Relaxed structures from a DFT study of the reaction O-AlEt2* + NH2 → O-AlEt(CH2CH2)* + NH3 (hydrogen abstraction by a radical; following O-H* + AlEt3 → O-AlEt2* + C2H6; the grafted Al is bonded to one O and one OH of the surface) on α-cristobalite SiO2(101) with 4.9 single silanols per nm²

They can include metastable forms, forms that only their symmetry keeps from distorting, and reference structures, such as a clean host or a free molecule. Many lattices were held, and may come from another functional. Learned potentials proposed many of the starting structures, and made any amorphous part.

A slab (1 Al, 4 C, 27 H, 1 N, 64 O and 32 Si atoms, net moment 1 μB), relaxed in r2SCAN+rVV10 with the first 40 atoms held:
129
Lattice="12.8567 0 0 -2.0524 12.6918 0 0 0 25" pbc="T T F"
H 7.08 2.814 6
H 3.353 5.987 6
H -0.375 9.16 6
H 8.755 12.333 6
H 1.73 0.184 6.474
H 10.859 3.357 6.474
H 7.132 6.53 6.474
H 3.405 9.703 6.474
O 5.86 1.102 7.332
O 2.133 4.275 7.332
O 11.262 7.448 7.332
O 7.535 10.621 7.332
Si 6.589 2.542 7.355
Si 2.862 5.715 7.355
Si -0.866 8.888 7.355
Si 8.264 12.061 7.355
Si 2.254 0.294 7.843
O 9.266 0.518 7.774
Si 11.383 3.467 7.843
O 5.539 3.691 7.774
Si 7.656 6.64 7.843
O 1.812 6.864 7.774
Si 3.929 9.813 7.843
O 10.942 10.037 7.774
O 0 2.816 7.898
O 9.129 5.989 7.898
O 5.402 9.162 7.898
O 1.675 12.335 7.898
Si 5.232 0.017 8.345
O 2.383 1.84 8.29
Si 1.505 3.19 8.345
O 11.512 5.013 8.29
Si 10.634 6.363 8.345
O 7.785 8.186 8.29
Si 6.907 9.536 8.345
O 4.058 11.358 8.29
O 7.806 2.577 8.414
O 4.078 5.75 8.414
O 0.351 8.923 8.414
O 9.48 12.096 8.414
Si 9.104 1.717 8.856
O 10.407 2.672 8.869
Si 5.38 4.895 8.855
O 6.682 5.851 8.865
Si 1.652 8.065 8.852
O 2.954 9.022 8.863
Si 10.782 11.235 8.856
O -0.777 12.198 8.863
O 5.225 0.67 9.824
O 1.482 3.827 9.828
O 10.641 7.012 9.819
O 6.966 10.198 9.81
O 1.479 7.476 10.344
O 10.615 10.634 10.346
O 8.89 1.138 10.355
O 5.205 4.351 10.368
O 5.47 8.526 11.171
Si 6.265 9.935 11.224
O 1.658 11.758 11.247
Si 4.529 0.454 11.264
O 0.025 2.235 11.33
Si 0.814 3.649 11.287
O 9.21 5.345 11.26
Si 9.973 6.778 11.263
O 5.222 11.138 11.518
O 3.576 1.7 11.635
O -0.172 4.884 11.613
O 8.935 7.982 11.579
Si 9.374 1.337 11.891
Si 5.677 4.584 11.903
Si 1.935 7.753 11.874
Si 11.076 10.876 11.885
O 10.837 0.717 12.126
O 7.138 3.968 12.179
O 3.41 7.144 12.163
O 2.072 9.327 12.174
O -0.321 10.273 12.198
O -1.682 12.455 12.196
O 9.471 2.897 12.277
O 5.792 6.152 12.284
Si 4.957 7.529 12.35
O 5.726 0.441 12.372
Si 12.378 1.12 12.404
O 2.009 3.691 12.381
Si 8.698 4.308 12.406
O 11.125 6.843 12.389
O 7.39 9.971 12.384
Si 1.231 10.695 12.419
Si 4.985 12.255 12.65
Si 8.724 9.109 12.727
O 8.317 0.52 12.837
Si 3.326 2.843 12.757
Si -0.399 6.005 12.779
O 0.881 7.002 12.839
O 9.99 10.107 12.819
O 4.611 3.822 12.854
O 5.221 8.307 13.773
O 1.604 11.323 13.831
O 12.534 1.677 13.916
O 8.959 4.976 13.867
O 4.587 11.377 14.032
H 6.128 8.231 14.114
O 8.351 8.395 14.145
H 4.932 10.462 14.055
H 0.575 1.8 14.248
O 2.951 2.215 14.212
H 9.866 4.921 14.204
O -0.725 5.345 14.21
H 8.784 7.558 14.351
H 3.581 1.623 14.647
H 0.06 5.069 14.755
H 2.836 8.162 14.893
Al 2.864 11.456 15.038
H 5.396 1.319 15.099
H 2.272 4.032 15.403
N 1.656 4.852 15.43
H 1.292 8.747 15.501
H 2.247 5.654 15.673
C 5.136 0.552 15.847
C 2.342 8.589 15.771
C 3.02 9.891 16.219
H 4.212 0.896 16.339
H 7.215 0.233 16.456
H 4.076 9.693 16.46
H 2.36 7.825 16.56
C 6.259 0.528 16.901
H 2.584 10.205 17.181
H 6.415 1.502 17.377
H 3.991 12.5 17.696

A slab (1 Al, 4 C, 27 H, 1 N, 64 O and 32 Si atoms, net moment 1 μB), relaxed in r2SCAN+rVV10 with the first 40 atoms held:
129
Lattice="12.8567 0 0 -2.0524 12.6918 0 0 0 25" pbc="T T F"
H 7.08 2.814 6
H 3.353 5.987 6
H -0.375 9.16 6
H 8.755 12.333 6
H 1.73 0.184 6.474
H 10.859 3.357 6.474
H 7.132 6.53 6.474
H 3.405 9.703 6.474
O 5.86 1.102 7.332
O 2.133 4.275 7.332
O 11.262 7.448 7.332
O 7.535 10.621 7.332
Si 6.589 2.542 7.355
Si 2.862 5.715 7.355
Si -0.866 8.888 7.355
Si 8.264 12.061 7.355
Si 2.254 0.294 7.843
O 9.266 0.518 7.774
Si 11.383 3.467 7.843
O 5.539 3.691 7.774
Si 7.656 6.64 7.843
O 1.812 6.864 7.774
Si 3.929 9.813 7.843
O 10.942 10.037 7.774
O 0 2.816 7.898
O 9.129 5.989 7.898
O 5.402 9.162 7.898
O 1.675 12.335 7.898
Si 5.232 0.017 8.345
O 2.383 1.84 8.29
Si 1.505 3.19 8.345
O 11.512 5.013 8.29
Si 10.634 6.363 8.345
O 7.785 8.186 8.29
Si 6.907 9.536 8.345
O 4.058 11.358 8.29
O 7.806 2.577 8.414
O 4.078 5.75 8.414
O 0.351 8.923 8.414
O 9.48 12.096 8.414
Si 9.105 1.717 8.857
O 10.409 2.672 8.871
Si 5.381 4.896 8.855
O 6.682 5.852 8.867
Si 1.652 8.064 8.851
O 2.953 9.023 8.864
Si 10.782 11.235 8.856
O -0.777 12.198 8.865
O 5.22 0.671 9.828
O 1.485 3.821 9.832
O 10.639 7.011 9.819
O 6.977 10.203 9.806
O 1.485 7.457 10.337
O 10.606 10.634 10.345
O 8.894 1.14 10.359
O 5.215 4.354 10.372
O 5.47 8.528 11.149
Si 6.267 9.935 11.213
O 1.63 11.773 11.238
Si 4.521 0.456 11.267
O 0.028 2.234 11.345
Si 0.815 3.65 11.291
O 9.225 5.336 11.269
Si 9.979 6.774 11.266
O 5.22 11.136 11.497
O -0.171 4.886 11.609
O 8.932 7.971 11.585
O 3.584 1.709 11.656
Si 9.37 1.33 11.899
Si 5.685 4.595 11.906
Si 1.938 7.753 11.865
Si 11.066 10.87 11.885
O 10.835 0.716 12.143
O 2.069 9.335 12.12
O 7.143 3.982 12.202
O 3.415 7.155 12.168
O -0.333 10.26 12.191
O -1.686 12.448 12.201
O 9.463 2.887 12.298
O 5.798 6.165 12.283
Si 4.964 7.541 12.338
O 5.716 0.417 12.381
Si 12.379 1.116 12.415
O 2.01 3.697 12.386
Si 8.708 4.309 12.421
O 11.133 6.849 12.388
O 7.385 9.967 12.38
Si 1.218 10.689 12.396
Si 4.981 12.236 12.642
Si 8.718 9.103 12.726
O 8.309 0.504 12.837
Si 3.333 2.86 12.77
Si -0.394 6.003 12.783
O 0.886 7.004 12.832
O 9.983 10.101 12.821
O 4.615 3.843 12.859
O 5.251 8.335 13.751
O 1.596 11.308 13.811
O 12.546 1.665 13.928
O 8.987 4.98 13.878
H 4.935 10.403 13.996
O 4.588 11.321 14.009
H 6.165 8.253 14.077
O 8.334 8.388 14.143
H 0.59 1.836 14.231
O 2.963 2.257 14.235
H 9.905 4.946 14.192
O -0.705 5.343 14.21
H 8.751 7.54 14.339
H 3.604 1.7 14.697
H 0.094 5.144 14.815
H 2.987 7.939 14.766
Al 2.867 11.372 15
H 5.391 1.199 15.151
H 2.114 4.314 15.298
H 1.306 8.475 15.32
C 2.384 8.559 15.418
N 1.474 4.999 15.692
H 1.939 5.906 15.684
C 5.114 0.426 15.888
C 2.984 9.713 16.1
H 4.16 0.744 16.338
H 4.029 9.535 16.382
H 7.167 0.114 16.58
H 1.332 4.748 16.664
C 6.192 0.404 16.986
H 2.439 9.973 17.02
H 6.324 1.377 17.47
H 3.892 12.373 17.769

A slab (1 Al, 4 C, 24 H, 64 O and 32 Si atoms, net moment 1 μB), relaxed in r2SCAN+rVV10 with the first 40 atoms held:
125
Lattice="12.8567 0 0 -2.0524 12.6918 0 0 0 25" pbc="T T F"
H 7.08 2.814 6
H 3.353 5.987 6
H -0.375 9.16 6
H 8.755 12.333 6
H 1.73 0.184 6.474
H 10.859 3.357 6.474
H 7.132 6.53 6.474
H 3.405 9.703 6.474
O 5.86 1.102 7.332
O 2.133 4.275 7.332
O 11.262 7.448 7.332
O 7.535 10.621 7.332
Si 6.589 2.542 7.355
Si 2.862 5.715 7.355
Si -0.866 8.888 7.355
Si 8.264 12.061 7.355
Si 2.254 0.295 7.843
O 9.267 0.518 7.774
Si 11.383 3.467 7.843
O 5.539 3.691 7.774
Si 7.656 6.64 7.843
O 1.812 6.864 7.774
Si 3.929 9.813 7.843
O 10.941 10.037 7.774
O 0 2.816 7.898
O 9.129 5.989 7.898
O 5.402 9.162 7.898
O 1.675 12.335 7.898
Si 5.232 0.017 8.345
O 2.383 1.84 8.29
Si 1.505 3.19 8.345
O 11.512 5.013 8.29
Si 10.634 6.363 8.345
O 7.785 8.186 8.29
Si 6.907 9.536 8.345
O 4.058 11.358 8.29
O 7.806 2.577 8.414
O 4.078 5.75 8.414
O 0.351 8.923 8.414
O 9.481 12.096 8.414
Si 9.105 1.718 8.857
O 10.407 2.674 8.868
Si 5.379 4.895 8.855
O 6.683 5.848 8.865
Si 1.651 8.064 8.854
O 2.954 9.021 8.863
Si 10.782 11.236 8.856
O -0.777 12.198 8.863
O 5.221 0.671 9.823
O 1.503 3.838 9.819
O 10.641 7.002 9.826
O 6.961 10.196 9.81
O 1.47 7.467 10.343
O 8.904 1.145 10.362
O 5.19 4.352 10.368
O 10.605 10.653 10.353
O 5.455 8.524 11.162
Si 6.251 9.932 11.22
O 1.641 11.76 11.234
Si 4.515 0.456 11.259
O 0.008 2.215 11.252
Si 0.807 3.626 11.254
O 9.189 5.347 11.261
Si 9.962 6.774 11.266
O 5.209 11.137 11.51
O 3.563 1.707 11.62
O -0.195 4.853 11.571
O 8.936 7.985 11.582
Si 9.358 1.348 11.907
Si 5.64 4.584 11.908
Si 1.916 7.75 11.878
Si 11.058 10.886 11.896
O 10.831 0.762 12.179
O 7.103 3.97 12.185
O 3.392 7.153 12.168
O 2.034 9.326 12.159
O -0.341 10.285 12.206
O -1.703 12.464 12.228
O 9.437 2.91 12.298
O 5.765 6.153 12.287
O 5.712 0.437 12.369
Si 12.385 1.149 12.387
O 1.966 3.663 12.38
Si 8.659 4.32 12.409
O 11.116 6.825 12.4
Si 4.94 7.536 12.35
O 7.376 9.968 12.379
Si 1.214 10.703 12.415
Si 4.968 12.247 12.647
Si -0.408 5.968 12.734
Si 8.71 9.11 12.729
O 8.301 0.513 12.835
Si 3.296 2.83 12.764
O 0.859 6.967 12.823
O 9.97 10.114 12.823
O 4.571 3.823 12.853
O 5.223 8.328 13.761
O 1.592 11.352 13.814
O -0.216 1.81 13.853
O 8.914 5.005 13.864
H 4.903 10.439 14.036
O 4.567 11.36 14.024
O -0.756 5.24 14.149
H 6.126 8.235 14.108
O 8.336 8.39 14.143
H 0.695 1.766 14.18
O 2.901 2.17 14.19
H 9.828 4.973 14.186
H 8.741 7.536 14.337
H -0.301 4.417 14.361
H 3.558 1.669 14.691
H 3.023 7.969 14.982
Al 2.843 11.463 15.027
H 5.369 1.32 15.083
H 1.315 8.518 15.446
C 2.387 8.663 15.517
C 5.118 0.556 15.838
C 2.946 9.851 16.183
H 4.185 0.885 16.323
H 7.197 0.274 16.465
H 3.983 9.693 16.51
C 6.233 0.557 16.9
H 2.37 10.117 17.083
H 6.367 1.536 17.371
H 3.968 12.531 17.698

A slab (1 Al, 4 C, 24 H, 64 O and 32 Si atoms, net moment 1 μB), relaxed in r2SCAN+rVV10 with the first 40 atoms held:
125
Lattice="12.8567 0 0 -2.0524 12.6918 0 0 0 25" pbc="T T F"
H 7.08 2.814 6
H 3.353 5.987 6
H -0.375 9.16 6
H 8.755 12.333 6
H 1.73 0.184 6.474
H 10.859 3.357 6.474
H 7.132 6.53 6.474
H 3.405 9.703 6.474
O 5.86 1.102 7.332
O 2.133 4.275 7.332
O 11.262 7.448 7.332
O 7.535 10.621 7.332
Si 6.589 2.542 7.355
Si 2.862 5.715 7.355
Si -0.866 8.888 7.355
Si 8.264 12.061 7.355
Si 2.254 0.295 7.843
O 9.267 0.518 7.774
Si 11.383 3.467 7.843
O 5.539 3.691 7.774
Si 7.656 6.64 7.843
O 1.812 6.864 7.774
Si 3.929 9.813 7.843
O 10.941 10.037 7.774
O 0 2.816 7.898
O 9.129 5.989 7.898
O 5.402 9.162 7.898
O 1.675 12.335 7.898
Si 5.232 0.017 8.345
O 2.383 1.84 8.29
Si 1.505 3.19 8.345
O 11.512 5.013 8.29
Si 10.634 6.363 8.345
O 7.785 8.186 8.29
Si 6.907 9.536 8.345
O 4.058 11.358 8.29
O 7.806 2.577 8.414
O 4.078 5.75 8.414
O 0.351 8.923 8.414
O 9.481 12.096 8.414
Si 9.105 1.718 8.856
O 10.407 2.674 8.868
Si 5.379 4.894 8.856
O 6.683 5.848 8.866
Si 1.651 8.065 8.853
O 2.954 9.02 8.865
Si 10.782 11.237 8.856
O -0.776 12.198 8.863
O 5.224 0.67 9.823
O 1.507 3.839 9.819
O 10.641 7 9.827
O 6.956 10.19 9.814
O 1.458 7.48 10.346
O 8.907 1.143 10.359
O 5.189 4.348 10.367
O 10.607 10.654 10.353
O 0.018 2.204 11.243
O 5.459 8.514 11.178
Si 6.253 9.924 11.229
O 1.673 11.731 11.231
Si 4.522 0.442 11.259
Si 0.811 3.618 11.252
O 9.186 5.345 11.261
Si 9.963 6.77 11.268
O 5.213 11.131 11.524
O 3.552 1.678 11.618
O -0.196 4.84 11.571
O 8.94 7.981 11.59
Si 9.368 1.348 11.901
Si 5.641 4.569 11.909
Si 1.913 7.735 11.882
Si 11.065 10.883 11.895
O 3.389 7.13 12.148
O 10.839 0.757 12.172
O 7.106 3.957 12.179
O 2.035 9.302 12.217
O -0.33 10.284 12.196
O -1.694 12.459 12.235
O 9.45 2.91 12.291
O 5.76 6.135 12.297
O 5.72 0.443 12.368
Si 12.392 1.144 12.384
O 1.971 3.655 12.376
Si 8.66 4.314 12.406
O 11.118 6.814 12.401
Si 4.933 7.518 12.356
O 7.381 9.963 12.386
Si 1.224 10.695 12.423
Si 4.976 12.254 12.649
Si -0.41 5.95 12.737
Si 8.716 9.108 12.738
O 8.311 0.519 12.832
Si 3.294 2.809 12.756
O 4.575 3.793 12.847
O 0.861 6.945 12.828
O 9.979 10.11 12.823
O -0.214 1.816 13.846
O 5.186 8.303 13.773
O 1.598 11.362 13.815
O 8.912 4.993 13.864
O 4.577 11.392 14.039
O -0.761 5.218 14.149
H 4.93 10.481 14.083
H 0.698 1.772 14.173
O 2.887 2.146 14.18
H 9.824 4.958 14.189
H 6.072 8.197 14.152
O 8.349 8.396 14.156
H -0.324 4.382 14.348
H 8.771 7.555 14.364
H 3.514 1.576 14.643
Al 2.856 11.446 15.038
H 5.344 1.319 15.128
H 3.129 8.946 15.449
C 5.103 0.553 15.881
C 2.954 9.811 16.104
H 0.789 9.517 16.242
H 4.174 0.839 16.396
H 7.243 0.542 16.518
C 6.216 0.406 16.834
H 3.811 9.834 16.791
C 1.66 9.58 16.903
H 1.685 8.655 17.489
H 1.466 10.397 17.607
H 3.993 12.69 17.823

A slab (1 Al, 4 C, 24 H, 64 O and 32 Si atoms, net moment 1 μB), relaxed in r2SCAN+rVV10 with the first 40 atoms held:
125
Lattice="12.8567 0 0 -2.0524 12.6918 0 0 0 25" pbc="T T F"
H 7.08 2.814 6
H 3.353 5.987 6
H -0.375 9.16 6
H 8.755 12.333 6
H 1.73 0.184 6.474
H 10.859 3.357 6.474
H 7.132 6.53 6.474
H 3.405 9.703 6.474
O 5.86 1.102 7.332
O 2.133 4.275 7.332
O 11.262 7.448 7.332
O 7.535 10.621 7.332
Si 6.589 2.542 7.355
Si 2.862 5.715 7.355
Si -0.866 8.888 7.355
Si 8.264 12.061 7.355
Si 2.254 0.294 7.843
O 9.266 0.518 7.774
Si 11.383 3.467 7.843
O 5.539 3.691 7.774
Si 7.656 6.64 7.843
O 1.812 6.864 7.774
Si 3.929 9.813 7.843
O 10.942 10.037 7.774
O 0 2.816 7.898
O 9.129 5.989 7.898
O 5.402 9.162 7.898
O 1.675 12.335 7.898
Si 5.232 0.017 8.345
O 2.383 1.84 8.29
Si 1.505 3.19 8.345
O 11.512 5.013 8.29
Si 10.634 6.363 8.345
O 7.785 8.186 8.29
Si 6.907 9.536 8.345
O 4.058 11.358 8.29
O 7.806 2.577 8.414
O 4.078 5.75 8.414
O 0.351 8.923 8.414
O 9.48 12.096 8.414
Si 9.105 1.717 8.857
O 10.407 2.674 8.869
Si 5.379 4.895 8.856
O 6.683 5.849 8.866
Si 1.652 8.065 8.852
O 2.954 9.022 8.864
Si 10.782 11.236 8.855
O -0.778 12.198 8.863
O 5.225 0.675 9.822
O 1.498 3.834 9.823
O 10.639 7.003 9.826
O 6.964 10.199 9.809
O 1.472 7.468 10.34
O 10.604 10.642 10.347
O 8.906 1.143 10.361
O 5.192 4.357 10.37
O 5.462 8.526 11.166
Si 6.254 9.937 11.219
O 1.636 11.77 11.227
Si 4.516 0.462 11.257
O 0.004 2.225 11.274
Si 0.809 3.633 11.265
O 9.19 5.348 11.264
Si 9.96 6.776 11.266
O 5.211 11.141 11.506
O 3.568 1.715 11.617
O -0.185 4.866 11.585
O 8.932 7.985 11.585
Si 9.362 1.346 11.906
Si 5.645 4.588 11.911
Si 1.924 7.76 11.872
Si 11.061 10.881 11.888
O 2.048 9.337 12.144
O 10.832 0.754 12.179
O 7.107 3.971 12.186
O 3.397 7.156 12.164
O -0.337 10.28 12.197
O -1.698 12.461 12.204
O 9.442 2.908 12.294
O 5.77 6.156 12.293
O 5.711 0.438 12.368
Si 12.386 1.14 12.393
O 1.972 3.668 12.387
Si 8.663 4.317 12.41
O 11.113 6.83 12.4
Si 4.944 7.539 12.353
O 7.38 9.977 12.379
Si 1.216 10.707 12.404
Si 4.969 12.25 12.644
Si -0.403 5.99 12.739
Si 8.711 9.115 12.73
O 8.301 0.516 12.835
Si 3.303 2.834 12.765
O 0.863 6.989 12.822
O 9.976 10.113 12.821
O 4.577 3.828 12.857
O 5.216 8.333 13.765
O 1.594 11.355 13.804
O -0.22 1.762 13.873
O 8.919 4.997 13.868
H 4.904 10.438 14.029
O 4.57 11.359 14.019
H 6.118 8.244 14.115
O 8.332 8.402 14.146
H 0.695 1.742 14.19
O 2.915 2.167 14.191
H 9.83 4.956 14.194
O -0.752 5.29 14.168
H 8.748 7.556 14.351
H -0.188 4.578 14.484
H 3.569 1.646 14.677
H 2.9 7.954 14.943
Al 2.845 11.452 15.019
H 5.381 1.303 15.113
H 1.23 8.589 15.432
C 2.309 8.668 15.504
C 5.12 0.531 15.856
C 2.94 9.826 16.156
H 4.188 0.864 16.339
H 3.979 9.624 16.445
H 7.193 0.221 16.486
C 6.23 0.507 16.921
H 2.408 10.113 17.077
H 6.373 1.478 17.405
H 3.957 12.472 17.709
